Relaxed crystal structures

Rb2TlHgF6 (Fm-3m), relaxed in r2SCAN:
{"group": "Fm-3m", "cell": {"a": 9.19}, "sites": [["Rb", "8c", 0.25, 0.25, 0.25], ["Tl", "4a", 0, 0, 0], ["Hg", "4b", 0.5, 0.5, 0.5], ["F", "24e", 0.2513, 0, 0]]}

Rb2KInF6 (P21/c), relaxed in r2SCAN:
{"group": "P2_1/n", "cell": {"a": 6.379, "b": 6.481, "c": 9.075, "beta": 89.89}, "sites": [["In", "2a", 0, 0, 0], ["K", "2d", 0, 0, 0.5], ["Rb", "4e", 0.5087, 0.9616, 0.2501], ["F", "4e", 0.0717, 0.0236, 0.223], ["F", "4e", 0.7373, 0.1846, 0.0348], ["F", "4e", 0.1807, 0.2621, 0.9588]]}

CsRb2InF6 (Pc), relaxed in r2SCAN:
{"group": "Pn", "cell": {"a": 6.591, "b": 6.69, "c": 9.33, "beta": 89.56}, "sites": [["In", "2a", 0, 0.2489, 0], ["Rb", "2a", -0.0004, 0.2569, 0.4978], ["Rb", "2a", 0.5126, 0.2061, 0.248], ["Cs", "2a", 0.4937, 0.2761, 0.7481], ["F", "2a", 0.0879, 0.2727, 0.2136], ["F", "2a", 0.9359, 0.2143, 0.7831], ["F", "2a", 0.7467, 0.4272, 0.0405], ["F", "2a", 0.2456, 0.0568, 0.9691], ["F", "2a", 0.1692, 0.5039, 0.9492], ["F", "2a", 0.8101, 1.0057, 0.0435]]}

Rb2KInF6 (P42/mmc), relaxed in r2SCAN:
{"group": "P4_2/mmc", "cell": {"a": 7.795, "c": 7.681}, "sites": [["In", "2c", 0, 0.5, 0], ["K", "2e", 0, 0, 0.25], ["Rb", "4k", 0.2517, 0.5, 0.5], ["F", "4l", 0.2281, 0, 0.5], ["F", "4m", 0.2666, 0.5, 0], ["F", "4i", 0, 0.5, 0.2696]]}

Rb2KInF6 (C2/c), relaxed in r2SCAN:
{"group": "C2/c", "cell": {"a": 10.75, "b": 10.348, "c": 7.552, "beta": 92.95}, "sites": [["Rb", "8f", 0.1491, 0.1041, 0.4438], ["K", "4e", 0, 0.5578, 0.25], ["In", "4c", 0.25, 0.25, 0], ["F", "8f", 0.1504, 0.4203, 0.0492], ["F", "8f", 0.1034, 0.1359, 0.0793], ["F", "8f", 0.1748, 0.2571, 0.7395]]}

Rb2AgInF6 (C2/c), relaxed in r2SCAN:
{"group": "C2/c", "cell": {"a": 10.435, "b": 10.726, "c": 6.767, "beta": 93.38}, "sites": [["Rb", "8f", 0.1559, 0.1075, 0.4841], ["Ag", "4e", 0, 0.5205, 0.25], ["In", "4c", 0.25, 0.25, 0], ["F", "8f", 0.1754, 0.3983, 0.1637], ["F", "8f", 0.1027, 0.1332, 0.072], ["F", "8f", 0.1482, 0.3114, 0.7433]]}

Rb2NaInF6 (C2/c), relaxed in r2SCAN:
{"group": "C2/c", "cell": {"a": 10.079, "b": 10.778, "c": 6.853, "beta": 98.18}, "sites": [["Rb", "8f", 0.166, 0.1014, 0.4825], ["Na", "4e", 0, 0.5457, 0.25], ["In", "4c", 0.25, 0.25, 0], ["F", "8f", 0.1529, 0.407, 0.1102], ["F", "8f", 0.1015, 0.1326, 0.0676], ["F", "8f", 0.1472, 0.298, 0.7261]]}

CsRb2InF6 (C2/c), relaxed in r2SCAN:
{"group": "C2/c", "cell": {"a": 11.639, "b": 9.778, "c": 7.836, "beta": 90.27}, "sites": [["Rb", "8f", 0.139, 0.1092, 0.4311], ["Cs", "4e", 0, 0.5601, 0.25], ["In", "4c", 0.25, 0.25, 0], ["F", "8f", 0.1724, 0.441, 0.021], ["F", "8f", 0.0982, 0.1526, 0.077], ["F", "8f", 0.1956, 0.2362, 0.7449]]}

Rb2YInF6 (C2/c), relaxed in r2SCAN:
{"group": "C2/c", "cell": {"a": 11.12, "b": 10.818, "c": 6.922, "beta": 93.71}, "sites": [["Rb", "8f", 0.1467, 0.1077, 0.4773], ["In", "4e", 0, 0.5176, 0.25], ["Y", "4c", 0.25, 0.25, 0], ["F", "8f", 0.207, 0.4053, 0.1804], ["F", "8f", 0.1008, 0.137, 0.0828], ["F", "8f", 0.1425, 0.3194, 0.7438]]}

Rb2LiInF6 (C2/c), relaxed in r2SCAN:
{"group": "C2/c", "cell": {"a": 8.125, "b": 11.445, "c": 8.389, "beta": 92.23}, "sites": [["Rb", "8f", 0.299, 0.0909, 0.5649], ["Li", "4e", 0, 0.7298, 0.25], ["In", "4c", 0.25, 0.25, 0], ["F", "8f", 0.1487, 0.3925, 0.1099], ["F", "8f", 0.0093, 0.1932, -0.0561], ["F", "8f", 0.2066, 0.3361, 0.78]]}

Rb2LiInF6 (C2/c), no spin, relaxed in r2SCAN:
{"group": "C2/c", "cell": {"a": 8.127, "b": 11.448, "c": 8.379, "beta": 92.19}, "sites": [["Rb", "8f", 0.2989, 0.0909, 0.565], ["Li", "4e", 0, 0.7304, 0.25], ["In", "4c", 0.25, 0.25, 0], ["F", "8f", 0.1484, 0.3926, 0.1094], ["F", "8f", 0.0097, 0.1927, -0.056], ["F", "8f", 0.2068, 0.3353, 0.7792]]}

Rb2KInF6 (Cc), relaxed in r2SCAN:
{"group": "Cc", "cell": {"a": 11.073, "b": 9.955, "c": 7.555, "beta": 91.07}, "sites": [["K", "4a", 0.147, 0.1058, 0.44], ["Rb", "4a", 0.8598, 0.8976, 0.5697], ["Rb", "4a", 0.0038, 0.5626, 0.2502], ["In", "4a", 0.2529, 0.2417, 0.0044], ["F", "4a", 0.1634, 0.4242, 0.0371], ["F", "4a", 0.8401, 0.5585, 0.9683], ["F", "4a", 0.1046, 0.1302, 0.0883], ["F", "4a", 0.9081, 0.8465, 0.9307], ["F", "4a", 0.1889, 0.2388, 0.7414], ["F", "4a", 0.812, 0.7488, 0.2692]]}
